Relaxed surfaces of AgGaTe2 (I-42d)

Miller indices refer to the conventional cell with roughly a = 6.4 Å, c = 12.1 Å. A slab's termination, or an adsorbate's site, needn't be the most stable one. Unless it was free, the lattice is the bulk crystal's, which may come from another functional.

A (110) slab (6 Ag, 6 Ga and 12 Te atoms), relaxed in r2SCAN:
24
Lattice="7.5512 0 0 -2.1882 7.2272 0 0 0 25.8237" pbc="T T F"
Te 2.936 6.373 6.725
Te -0.005 2.665 7.381
Ga 7.109 0.133 7.904
Ag 2.416 4.012 7.966
Ag 1.921 7.02 9.202
Te -0.868 6.269 9.46
Ga -1.075 3.624 9.574
Te 4.02 2.643 9.724
Te 0.198 2.761 11.739
Te 2.782 6.174 11.774
Ag -2.171 7.208 11.753
Ga 2.731 3.525 11.861
Te 3.877 2.561 14.049
Ga 1.637 7.139 13.963
Ag -1.077 3.594 14.071
Te -0.897 6.375 14.085
Te 2.926 6.256 16.099
Ga 0.02 0.011 16.25
Te 0.226 2.655 16.363
Ag 3.015 3.407 16.621
Ag 3.51 0.398 17.857
Ga 6.015 3.746 17.92
Te -1.1 6.278 18.443
Te 4.03 2.759 19.098

A (101) slab (6 Ag, 6 Ga and 12 Te atoms), relaxed in r2SCAN with the first 11 atoms held:
24
Lattice="6.3637 0 0 -3.1819 6.8481 0 0 0 30.4919" pbc="T T F"
Ga 0 1.206 11.426
Te 1.591 6.03 12.022
Ag 3.182 3.891 12.835
Te 1.468 1.81 13.539
Ag 0 6.576 14.244
Te -1.591 4.437 15.057
Ga 0 2.413 15.653
Te 4.896 0.331 16.357
Ga 3.182 5.098 17.061
Te 1.591 3.073 17.657
Ag 3.182 0.934 18.47
Te 0.964 4.674 7.597
Ag 3.063 6.095 8.229
Ag 2.83 3.241 8.979
Te 1.718 0.651 9.477
Ga 0.088 5.364 9.943
Te -1.445 3.325 10.739
Te -1.726 5.694 19.172
Ag 0.154 3.772 19.958
Te 4.899 1.541 20.579
Ga 3.182 6.251 21.31
Ga 2.797 2.007 21.973
Te 1.659 4.306 22.228
Te 1.641 0.108 23.202

A (102) slab (10 Ag, 10 Ga and 20 Te atoms), relaxed in r2SCAN:
40
Lattice="6.3637 0 0 0 17.5806 0 0 0 23.3499" pbc="T T F"
Te 4.775 2.41 6.787
Te 5.001 6.544 7.11
Te 4.525 15.346 7.07
Te 4.727 10.741 7.361
Ag 5.791 0.08 7.807
Ga 5.993 4.267 7.923
Ag 5.935 13.187 7.872
Ga 6.062 8.671 8.092
Ag 3.62 1.939 9.254
Ga 3.347 15.313 9.327
Ag 3.37 6.326 9.387
Te 1.708 17.423 9.413
Ga 3.21 10.934 9.518
Te 1.793 13.115 9.457
Te 1.613 4.154 9.564
Te 1.777 8.664 9.564
Ga 0.179 17.404 11.545
Ag 0.015 13.049 11.603
Te 4.841 15.357 11.571
Te 5.008 1.986 11.675
Ag 0.015 8.503 11.747
Te 4.738 10.776 11.675
Ga 0.179 4.148 11.805
Te 4.841 6.195 11.779
Ga 3.21 10.618 13.832
Te 1.777 12.887 13.786
Te 1.613 17.397 13.786
Te 1.708 4.129 13.937
Te 1.793 8.437 13.893
Ga 3.347 6.239 14.023
Ag 3.37 15.226 13.962
Ag 3.62 2.033 14.096
Ga 6.062 12.881 15.258
Ga 5.993 17.285 15.427
Ag 5.791 3.891 15.543
Ag 5.935 8.365 15.478
Te 4.727 10.811 15.989
Te 5.001 15.008 16.24
Te 4.525 6.206 16.28
Te 4.775 1.561 16.563

A (211) slab (8 Ag, 8 Ga and 16 Te atoms), relaxed in r2SCAN with the first 14 atoms held:
32
Lattice="7.5512 0 0 -0.4933 11.7376 0 0 0 26.4145" pbc="T T F"
Te 6.139 3.278 10.902
Ga 7.058 10.012 11.356
Te 4.552 10.749 11.756
Ag 5.964 5.812 12.049
Te 3.354 6.678 12.502
Ag 4.87 1.612 12.741
Te 2.26 2.545 13.034
Ga 3.282 9.15 13.434
Te 0.776 9.953 13.673
Ga 2.188 4.95 14.127
Te 7.233 5.686 14.527
Ag 1.094 0.75 14.819
Te 6.035 1.615 15.273
Ag 7.058 8.287 15.512
Te 4.622 1.273 7.006
Ag 6.801 0.376 8.156
Ga 4.467 2.895 8.957
Te 2.201 4.164 8.96
Ag 3.635 11.615 9.334
Te 0.792 11.727 9.772
Te 6.784 7.77 10.073
Ag 1.474 6.404 10.537
Ga 1.114 2.485 10.652
Ga 5.551 4.071 15.575
Te 4.469 9.287 15.735
Te 3.294 4.828 16.517
Ag 2.723 7.557 16.896
Ga 4.211 11.644 16.953
Te 2.277 0.759 17.384
Ga 0.221 10.551 18.087
Te 0.438 8.056 18.189
Te 5.624 11.556 19.093
